Relaxed crystal structures

CeYRh4 (F-43m), relaxed in r2SCAN:
{"group": "F-43m", "cell": {"a": 7.514}, "sites": [["Ce", "4a", 0, 0, 0], ["Y", "4c", 0.25, 0.25, 0.25], ["Rh", "16e", 0.6247, 0.6247, 0.6247]]}

CeRh2 (Fd-3m), relaxed in r2SCAN:
{"group": "Fd-3m", "origin": 2, "cell": {"a": 7.559}, "sites": [["Ce", "8a", 0.125, 0.125, 0.125], ["Rh", "16d", 0.5, 0.5, 0.5]]}

CaYRh4 (F-43m), relaxed in r2SCAN:
{"group": "F-43m", "cell": {"a": 7.496}, "sites": [["Ca", "4a", 0, 0, 0], ["Y", "4c", 0.25, 0.25, 0.25], ["Rh", "16e", 0.625, 0.625, 0.625]]}

SrYRh4 (F-43m), relaxed in r2SCAN:
{"group": "F-43m", "cell": {"a": 7.586}, "sites": [["Sr", "4a", 0, 0, 0], ["Y", "4c", 0.25, 0.25, 0.25], ["Rh", "16e", 0.6247, 0.6247, 0.6247]]}

CaY3Rh8 (R3m), relaxed in r2SCAN:
{"group": "R3m", "cell": {"a": 5.302, "c": 25.973}, "sites": [["Ca", "3a", 0, 0, 0], ["Y", "3a", 0, 0, 0.1237], ["Y", "3a", 0, 0, 0.5011], ["Y", "3a", 0, 0, 0.6275], ["Rh", "3a", 0, 0, 0.3131], ["Rh", "3a", 0, 0, 0.8131], ["Rh", "9b", 0.166, 0.834, 0.3971], ["Rh", "9b", 0.1672, 0.8328, 0.8957]]}

SrY2Rh9 (R-3m), relaxed in r2SCAN:
{"group": "R-3m", "cell": {"a": 5.282, "c": 25.943}, "sites": [["Sr", "3a", 0, 0, 0], ["Y", "6c", 0, 0, 0.1385], ["Rh", "3b", 0, 0, 0.5], ["Rh", "6c", 0, 0, 0.3325], ["Rh", "18h", 0.167, 0.833, 0.2504]]}
